Relaxed structures from a DFT study of these cases:
- the reaction C5HF6O2* + H2 → Hhfac + H* at a full inhibitor layer of hexafluoroacetylacetone (enol) (bound by Hhfac + NH2* → C5HO2F6* + NH3; 1.7 per nm²) on amorphous Si3N4 with 4.3 NH2 and 4.3 NH per nm²
- H2 adsorbed on a full inhibitor layer of hexafluoroacetylacetone (enol) (bound by Hhfac + NH2* → C5HO2F6* + NH3; 1.7 per nm²) on amorphous Si3N4 with 4.3 NH2 and 4.3 NH per nm²

They can include metastable forms and reference structures, such as a clean host or a free molecule. Learned potentials proposed many of the starting structures, and made any amorphous part.

A slab (C10F12H26N44O4Si31), relaxed in r2SCAN+rVV10 with the first 39 atoms held:
127
Lattice="10.7284 0 0 0.5929 10.8538 0 0 0 27.5" pbc="T T F"
H 2.188 4.547 6
H 5.754 2.33 6.18
H 10.494 4.261 6.169
H 3.997 7.335 6.398
H 6.981 8.052 6.417
H 3.483 2.948 6.589
H 6.258 10.457 6.727
H 5.228 4.859 6.786
Si 1.007 4.577 6.898
H 1.956 8.568 7.009
H 10.335 1.802 7.178
N 3.734 6.919 7.282
Si 5.192 1.868 7.478
N 3.711 2.662 7.536
N 8.811 6.255 7.483
H 2.967 10.382 7.474
N 5.474 0.144 7.553
H 8.732 0.884 7.605
H 11.187 8.916 7.608
N 0.959 6.191 7.706
Si 7.428 7.49 7.714
N 8.138 0.096 7.828
Si 4.791 5.75 7.882
Si 2.231 7.385 7.867
N 10.335 8.554 8.019
N 1.193 3.546 8.275
Si 10.277 6.88 8.401
N 3.258 10.443 8.433
Si 10.619 2.415 8.501
N 6.178 6.616 8.522
Si 6.697 0.455 8.707
N 6.376 2.136 8.839
Si 2.889 3.427 8.774
Si 9.291 9.658 8.783
Si 8.696 4.95 8.914
N 7.897 8.588 8.904
N 9.094 3.269 8.985
N 3.942 4.813 9.137
N 2.371 7.853 9.543
Si 2.26 0.798 9.612
N 0.535 1.127 9.552
Si 3.482 9.261 9.631
Si 7.5 3.027 9.841
N 9.799 5.971 9.786
N 7.27 4.737 9.883
N 3.073 2.264 10.001
N 4.982 8.645 10.025
Si 6.642 8.917 10.035
Si 6.422 6.193 10.209
N 7.101 10.529 10.348
N 9.64 10.503 10.323
Si 3.915 5.102 10.826
N 3.42 10.562 10.806
Si 10.525 0.249 10.89
Si 1.95 7.07 11.117
N 7.056 7.582 11.078
N 5.011 6.294 11.227
N 2.292 5.349 11.289
Si 10.03 5.737 11.441
N 7.804 2.462 11.46
Si 8.417 10.329 11.521
Si 3.666 2.456 11.624
N 4.632 3.805 11.608
Si 4.693 7.941 11.624
N 0.957 9.665 11.612
N 10.523 4.11 11.786
N 11.095 7.047 11.796
N 3.033 7.993 12.146
N 4.758 1.271 12.221
Si 4.401 10.71 12.24
N 10.508 1.354 12.253
Si 9.447 2.769 12.274
Si 1.433 4.255 12.396
N 8.94 8.847 12.405
H 5.098 4.019 12.488
N 8.675 5.965 12.47
Si 7.943 7.472 12.497
Si 10.633 8.576 12.477
Si 6.47 1.781 12.561
N 2.22 2.704 12.579
N 5.285 9.27 12.604
Si 2.149 9.366 12.833
N 7.401 0.39 12.901
Si 1.304 1.379 13.168
H 8.572 5.274 13.207
N 2.959 10.834 13.299
H 5.452 9.13 13.592
N 6.212 2.884 13.832
H 7.916 10.707 13.752
N 9.096 3.214 13.915
O 6.953 7.455 13.893
N 0.889 8.852 13.89
N 1.315 4.813 14.02
H 6.989 3.396 14.224
H 1.019 5.766 14.19
F 4.677 5.878 14.182
H 9.932 3.612 14.342
H 8.782 2.456 14.511
H 5.443 2.723 14.472
H 2.07 4.558 14.642
H 0.936 8.222 14.676
O 0.782 1.649 14.754
C 6.772 6.678 14.932
O 9.693 7.091 14.942
C 5.284 6.477 15.214
O 3.581 2.098 15.344
F 4.692 7.677 15.387
F 5.814 10.603 15.367
F 9.419 0.222 15.486
C 9.1 6.388 15.736
C 0.935 0.912 15.826
C 7.682 6.127 15.771
C 3.377 1.095 16.002
F 5.055 5.746 16.306
C 10.328 0.485 16.43
C 2.098 0.571 16.424
C 4.64 0.313 16.454
H 7.304 5.514 16.577
F 9.821 4.377 16.793
F 0.462 6.061 16.83
C 9.907 5.716 16.876
F 5.537 1.136 17.002
F 9.836 1.49 17.184
F 11.039 10.261 17.215
H 2.659 10.727 17.247
F 4.979 10.183 17.326
F 9.415 6.079 18.074

A slab (C10F12H28N44O4Si31), relaxed in r2SCAN+rVV10 with the first 39 atoms held:
129
Lattice="10.7284 0 0 0.5929 10.8538 0 0 0 27.5" pbc="T T F"
H 2.188 4.547 6
H 5.754 2.33 6.18
H 10.494 4.261 6.169
H 3.997 7.335 6.398
H 6.981 8.052 6.417
H 3.483 2.948 6.589
H 6.258 10.457 6.727
H 5.228 4.859 6.786
Si 1.007 4.577 6.898
H 1.956 8.568 7.009
H 10.335 1.802 7.178
N 3.734 6.919 7.282
Si 5.192 1.868 7.478
N 3.711 2.662 7.536
N 8.811 6.255 7.483
H 2.967 10.382 7.474
N 5.474 0.144 7.553
H 8.732 0.884 7.605
H 11.187 8.916 7.608
N 0.959 6.191 7.706
Si 7.428 7.49 7.714
N 8.138 0.096 7.828
Si 4.791 5.75 7.882
Si 2.231 7.385 7.867
N 10.335 8.554 8.019
N 1.193 3.546 8.275
Si 10.277 6.88 8.401
N 3.258 10.443 8.433
Si 10.619 2.415 8.501
N 6.178 6.616 8.522
Si 6.697 0.455 8.707
N 6.376 2.136 8.839
Si 2.889 3.427 8.774
Si 9.291 9.658 8.783
Si 8.696 4.95 8.914
N 7.897 8.588 8.904
N 9.094 3.269 8.985
N 3.942 4.813 9.137
N 2.371 7.853 9.543
Si 2.259 0.798 9.613
N 0.535 1.127 9.553
Si 3.482 9.261 9.631
Si 7.501 3.027 9.841
N 9.799 5.971 9.786
N 7.27 4.736 9.882
N 3.073 2.264 10.002
N 4.982 8.645 10.024
Si 6.642 8.917 10.035
Si 6.422 6.193 10.209
N 7.101 10.528 10.347
N 9.639 10.504 10.324
Si 3.915 5.102 10.827
N 3.419 10.562 10.806
Si 10.525 0.249 10.892
Si 1.949 7.07 11.117
N 7.056 7.582 11.076
N 5.01 6.294 11.227
N 2.292 5.35 11.289
Si 10.03 5.737 11.441
N 7.805 2.462 11.461
Si 8.416 10.328 11.521
Si 3.666 2.457 11.624
N 4.633 3.805 11.608
Si 4.692 7.941 11.623
N 0.956 9.663 11.611
N 10.524 4.11 11.788
N 11.094 7.046 11.797
N 3.033 7.993 12.146
N 4.758 1.271 12.22
Si 4.401 10.711 12.239
N 10.51 1.354 12.256
Si 9.448 2.77 12.277
Si 1.434 4.257 12.398
N 8.938 8.846 12.405
H 5.098 4.019 12.487
N 8.673 5.963 12.469
Si 7.941 7.471 12.497
Si 10.632 8.575 12.477
Si 6.471 1.781 12.56
N 2.222 2.706 12.58
N 5.285 9.27 12.602
Si 2.149 9.366 12.832
N 7.401 0.389 12.9
Si 1.307 1.38 13.17
H 8.575 5.276 13.21
N 2.959 10.833 13.298
H 5.453 9.13 13.589
N 6.213 2.883 13.832
H 7.917 10.707 13.752
N 9.098 3.215 13.918
O 6.934 7.449 13.882
N 0.889 8.853 13.89
N 1.318 4.817 14.021
H 6.99 3.395 14.223
H 1.038 5.774 14.193
F 4.672 5.843 14.181
H 9.931 3.616 14.346
H 8.782 2.458 14.514
H 5.449 2.711 14.476
H 2.059 4.543 14.652
H 0.932 8.228 14.68
O 0.796 1.659 14.759
C 6.754 6.682 14.928
O 9.661 7.127 14.926
C 5.267 6.468 15.205
O 3.61 2.031 15.327
F 4.658 7.662 15.355
F 5.827 10.538 15.386
F 9.425 0.219 15.5
C 9.079 6.433 15.736
C 0.939 0.916 15.828
C 7.667 6.151 15.778
C 3.387 1.037 15.994
F 5.043 5.752 16.309
C 2.099 0.541 16.415
C 10.325 0.527 16.439
C 4.636 0.246 16.464
H 7.295 5.547 16.592
F 9.876 4.454 16.799
F 0.441 6.197 16.848
C 9.901 5.795 16.884
F 5.528 1.063 17.031
H 2.771 3.804 17.031
F 9.83 1.574 17.132
H 2.646 10.696 17.238
H 2.163 4.119 17.32
F 4.955 10.115 17.329
F 11.02 10.346 17.281
F 9.386 6.135 18.079

A slab (C10F12H28N44O4Si31), relaxed in r2SCAN+rVV10 with the first 39 atoms held:
129
Lattice="10.7284 0 0 0.5929 10.8538 0 0 0 27.5" pbc="T T F"
H 2.188 4.547 6
H 5.754 2.33 6.18
H 10.494 4.261 6.169
H 3.997 7.335 6.398
H 6.981 8.052 6.417
H 3.483 2.948 6.589
H 6.258 10.457 6.727
H 5.228 4.859 6.786
Si 1.007 4.577 6.898
H 1.956 8.568 7.009
H 10.335 1.802 7.178
N 3.734 6.919 7.282
Si 5.192 1.868 7.478
N 3.711 2.662 7.536
N 8.811 6.255 7.483
H 2.967 10.382 7.474
N 5.474 0.144 7.553
H 8.732 0.884 7.605
H 11.187 8.916 7.608
N 0.959 6.191 7.706
Si 7.428 7.49 7.714
N 8.138 0.096 7.828
Si 4.791 5.75 7.882
Si 2.231 7.385 7.867
N 10.335 8.554 8.019
N 1.193 3.546 8.275
Si 10.277 6.88 8.401
N 3.258 10.443 8.433
Si 10.619 2.415 8.501
N 6.178 6.616 8.522
Si 6.697 0.455 8.707
N 6.376 2.136 8.839
Si 2.889 3.427 8.774
Si 9.291 9.658 8.783
Si 8.696 4.95 8.914
N 7.897 8.588 8.904
N 9.094 3.269 8.985
N 3.942 4.813 9.137
N 2.371 7.853 9.543
Si 2.258 0.797 9.614
N 0.533 1.123 9.553
Si 3.481 9.261 9.634
Si 7.5 3.03 9.839
N 9.8 5.97 9.782
N 7.268 4.738 9.877
N 3.073 2.263 10.001
N 4.98 8.644 10.029
Si 6.64 8.919 10.036
Si 6.424 6.195 10.209
N 9.641 10.487 10.325
N 7.103 10.53 10.352
Si 3.923 5.099 10.826
N 3.417 10.563 10.812
Si 10.523 0.242 10.891
Si 1.955 7.065 11.115
N 7.054 7.586 11.081
N 5.014 6.293 11.23
N 2.301 5.345 11.288
Si 10.035 5.73 11.433
N 7.803 2.472 11.457
Si 8.418 10.305 11.526
Si 3.671 2.454 11.62
N 4.643 3.8 11.605
Si 4.692 7.94 11.63
N 0.954 9.663 11.629
N 10.532 4.105 11.774
N 11.1 7.036 11.791
N 3.032 7.992 12.149
N 4.755 1.27 12.231
N 10.506 1.352 12.248
Si 9.45 2.771 12.266
Si 4.393 10.709 12.252
Si 1.438 4.253 12.391
N 8.669 5.945 12.448
N 8.952 8.829 12.409
H 5.109 4.015 12.484
Si 7.95 7.459 12.494
Si 10.639 8.558 12.478
Si 6.477 1.767 12.55
N 2.233 2.704 12.585
N 5.277 9.27 12.609
Si 2.145 9.36 12.849
N 7.363 0.351 12.886
Si 1.295 1.38 13.164
H 8.571 5.264 13.193
N 2.947 10.832 13.315
H 5.528 9.144 13.58
H 7.588 0.004 13.807
N 6.25 2.88 13.828
N 9.117 3.199 13.914
O 6.985 7.442 13.905
N 0.885 8.821 13.903
N 1.3 4.824 14.007
H 7.071 3.34 14.203
H 0.933 5.754 14.167
F 4.677 5.921 14.194
H 9.951 3.643 14.3
H 8.92 2.399 14.512
H 5.549 2.673 14.524
H 2.065 4.64 14.64
O 0.792 1.717 14.734
H 0.96 8.15 14.653
C 6.805 6.646 14.932
O 9.765 6.907 14.908
C 5.316 6.481 15.232
O 9.059 0.446 15.432
F 4.758 7.689 15.442
F 3.453 1.673 15.53
C 7.707 6.047 15.744
C 9.137 6.236 15.702
C 1.145 1.231 15.899
F 5.08 5.727 16.309
C 10.389 10.808 16.261
C 2.463 1.782 16.43
H 7.312 5.437 16.544
C 0.393 0.4 16.649
F 8.721 9.133 16.607
F 2.32 3.097 16.694
F 9.733 4.184 16.77
C 9.905 5.518 16.845
F 0.477 5.775 16.802
C 9.858 9.618 17.101
F 10.753 8.616 17.166
H 0.797 0.041 17.585
F 2.859 1.18 17.555
F 9.432 5.916 18.04
F 9.624 10.029 18.362
H 0.871 2.999 19.117
H 0.203 3.033 19.44

A slab (C10F12H26N44O4Si31), relaxed in r2SCAN+rVV10 with the first 39 atoms held:
127
Lattice="10.7284 0 0 0.5929 10.8538 0 0 0 27.5" pbc="T T F"
H 2.188 4.547 6
H 5.754 2.33 6.18
H 10.494 4.261 6.169
H 3.997 7.335 6.398
H 6.981 8.052 6.417
H 3.483 2.948 6.589
H 6.258 10.457 6.727
H 5.228 4.859 6.786
Si 1.007 4.577 6.898
H 1.956 8.568 7.009
H 10.335 1.802 7.178
N 3.734 6.919 7.282
Si 5.192 1.868 7.478
N 3.711 2.662 7.536
N 8.811 6.255 7.483
H 2.967 10.382 7.474
N 5.474 0.144 7.553
H 8.732 0.884 7.605
H 11.187 8.916 7.608
N 0.959 6.191 7.706
Si 7.428 7.49 7.714
N 8.138 0.096 7.828
Si 4.791 5.75 7.882
Si 2.231 7.385 7.867
N 10.335 8.554 8.019
N 1.193 3.546 8.275
Si 10.277 6.88 8.401
N 3.258 10.443 8.433
Si 10.619 2.415 8.501
N 6.178 6.616 8.522
Si 6.697 0.455 8.707
N 6.376 2.136 8.839
Si 2.889 3.427 8.774
Si 9.291 9.658 8.783
Si 8.696 4.95 8.914
N 7.897 8.588 8.904
N 9.094 3.269 8.985
N 3.942 4.813 9.137
N 2.371 7.853 9.543
Si 2.26 0.798 9.613
N 0.535 1.127 9.553
Si 3.482 9.261 9.631
Si 7.5 3.027 9.841
N 9.799 5.971 9.785
N 7.27 4.737 9.882
N 3.073 2.264 10.001
N 4.982 8.646 10.025
Si 6.642 8.917 10.036
Si 6.422 6.193 10.21
N 7.101 10.529 10.348
N 9.64 10.504 10.323
Si 3.915 5.102 10.826
N 3.42 10.562 10.807
Si 10.525 0.249 10.89
Si 1.95 7.07 11.117
N 7.055 7.583 11.078
N 5.01 6.294 11.227
N 2.292 5.349 11.289
Si 10.03 5.737 11.44
N 7.804 2.462 11.46
Si 8.417 10.33 11.521
Si 3.666 2.456 11.623
N 4.632 3.805 11.607
Si 4.692 7.941 11.624
N 0.956 9.664 11.612
N 10.523 4.11 11.787
N 11.094 7.047 11.795
N 3.033 7.994 12.145
N 4.758 1.272 12.221
Si 4.401 10.711 12.241
N 10.508 1.354 12.253
Si 9.447 2.77 12.274
Si 1.433 4.255 12.396
N 8.94 8.847 12.404
H 5.099 4.019 12.486
N 8.673 5.963 12.468
Si 7.943 7.472 12.496
Si 10.633 8.575 12.477
Si 6.47 1.782 12.56
N 2.22 2.704 12.577
N 5.284 9.27 12.604
Si 2.149 9.366 12.833
N 7.401 0.391 12.901
Si 1.303 1.379 13.168
H 8.575 5.277 13.209
N 2.959 10.834 13.301
H 5.453 9.129 13.592
N 6.213 2.887 13.83
H 7.917 10.709 13.753
N 9.096 3.214 13.916
O 6.952 7.456 13.892
N 0.89 8.849 13.889
N 1.317 4.812 14.021
H 6.989 3.4 14.22
H 1.024 5.764 14.196
F 4.677 5.879 14.185
H 9.932 3.609 14.344
H 8.779 2.456 14.512
H 5.441 2.731 14.468
H 2.07 4.549 14.643
H 0.936 8.22 14.675
O 0.779 1.657 14.752
C 6.772 6.682 14.934
O 9.693 7.088 14.932
C 5.284 6.481 15.216
O 3.579 2.12 15.329
F 4.69 7.68 15.388
F 5.811 10.62 15.366
F 9.446 0.165 15.52
C 9.1 6.395 15.735
C 0.938 0.938 15.836
C 7.683 6.134 15.774
C 3.381 1.123 15.997
F 5.056 5.751 16.31
C 4.647 0.346 16.449
C 2.105 0.604 16.431
C 10.333 0.529 16.451
H 7.305 5.526 16.583
F 9.827 4.397 16.813
F 0.463 6.084 16.832
C 9.909 5.737 16.882
F 5.549 1.176 16.977
F 9.803 1.584 17.107
F 4.992 10.23 17.338
F 11.054 10.38 17.328
H 2.67 10.773 17.265
F 9.418 6.112 18.077

A slab (C5F6H26N44O2Si31), relaxed in r2SCAN+rVV10 with the first 39 atoms held:
114
Lattice="10.7284 0 0 0.5929 10.8538 0 0 0 27.5" pbc="T T F"
H 2.188 4.547 6
H 5.754 2.33 6.18
H 10.494 4.261 6.169
H 3.997 7.335 6.398
H 6.981 8.052 6.417
H 3.483 2.948 6.589
H 6.258 10.457 6.727
H 5.228 4.859 6.786
Si 1.007 4.577 6.898
H 1.956 8.568 7.009
H 10.335 1.802 7.178
N 3.734 6.919 7.282
Si 5.192 1.868 7.478
N 3.711 2.662 7.536
N 8.811 6.255 7.483
H 2.967 10.382 7.474
N 5.474 0.144 7.553
H 8.732 0.884 7.605
H 11.187 8.916 7.608
N 0.959 6.191 7.706
Si 7.428 7.49 7.714
N 8.138 0.096 7.828
Si 4.791 5.75 7.882
Si 2.231 7.385 7.867
N 10.335 8.554 8.019
N 1.193 3.546 8.275
Si 10.277 6.88 8.401
N 3.258 10.443 8.433
Si 10.619 2.415 8.501
N 6.178 6.616 8.522
Si 6.697 0.455 8.707
N 6.376 2.136 8.839
Si 2.889 3.427 8.774
Si 9.291 9.658 8.783
Si 8.696 4.95 8.914
N 7.897 8.588 8.904
N 9.094 3.269 8.985
N 3.942 4.813 9.137
N 2.371 7.853 9.543
N 0.535 1.125 9.547
Si 2.258 0.799 9.613
Si 3.48 9.263 9.634
Si 7.5 3.028 9.839
N 9.8 5.968 9.784
N 7.27 4.737 9.884
N 3.07 2.266 10.003
N 4.981 8.648 10.031
Si 6.642 8.917 10.036
Si 6.42 6.193 10.208
N 7.102 10.529 10.349
N 9.644 10.498 10.322
Si 3.918 5.102 10.826
N 3.418 10.565 10.808
Si 10.531 0.248 10.891
Si 1.952 7.073 11.12
N 7.06 7.579 11.073
N 5.01 6.297 11.23
N 2.298 5.351 11.298
Si 10.035 5.733 11.437
N 7.803 2.46 11.459
Si 8.421 10.327 11.517
Si 3.663 2.458 11.625
N 4.644 3.801 11.596
Si 4.684 7.945 11.628
N 0.96 9.662 11.613
N 10.527 4.107 11.789
N 11.093 7.047 11.787
N 4.755 1.272 12.234
N 10.506 1.35 12.243
N 3.029 7.998 12.155
Si 9.458 2.756 12.269
Si 4.384 10.712 12.252
Si 1.437 4.251 12.4
N 8.937 8.846 12.406
Si 6.47 1.776 12.544
H 5.108 4.023 12.473
N 8.681 5.963 12.47
Si 7.945 7.468 12.49
Si 10.632 8.574 12.469
N 2.241 2.713 12.599
N 5.285 9.272 12.612
N 7.404 0.39 12.9
Si 2.141 9.376 12.851
Si 1.284 1.397 13.237
H 8.577 5.274 13.208
N 2.961 10.833 13.32
H 5.402 9.116 13.606
H 7.89 10.683 13.733
N 6.24 2.893 13.821
N 9.124 3.185 13.924
O 6.952 7.438 13.891
N 0.871 8.847 13.888
N 1.281 4.834 14.018
H 0.923 5.774 14.146
H 7.043 3.379 14.199
F 4.668 5.849 14.164
H 9.957 3.605 14.336
H 8.845 2.412 14.518
H 5.504 2.731 14.491
H 0.842 1.701 14.611
H 2.074 4.691 14.628
H 0.911 8.237 14.689
C 6.767 6.648 14.918
O 9.691 7.057 14.971
C 5.277 6.449 15.195
F 4.686 7.646 15.371
C 9.086 6.34 15.742
C 7.669 6.081 15.756
F 5.043 5.714 16.287
H 7.281 5.461 16.551
F 9.77 4.311 16.799
C 9.873 5.649 16.886
F 0.432 5.977 16.86
F 9.37 6.013 18.081

A molecule (C5F6H2O2), relaxed in r2SCAN+rVV10:
15
C5F6H2O2
O 0.556 1.965 0.04
C 0.962 0.727 -0.001
C 0.129 -0.356 -0.007
C -1.27 -0.093 0.035
O -1.761 1.042 0.076
C -2.263 -1.271 0.018
F -3.084 -1.199 1.067
F -1.638 -2.458 0.057
F -3 -1.228 -1.098
C 2.475 0.603 -0.043
F 2.962 1.224 -1.123
F 3.017 1.168 1.042
F 2.857 -0.676 -0.086
H 0.52 -1.358 -0.041
H -0.46 1.908 0.065
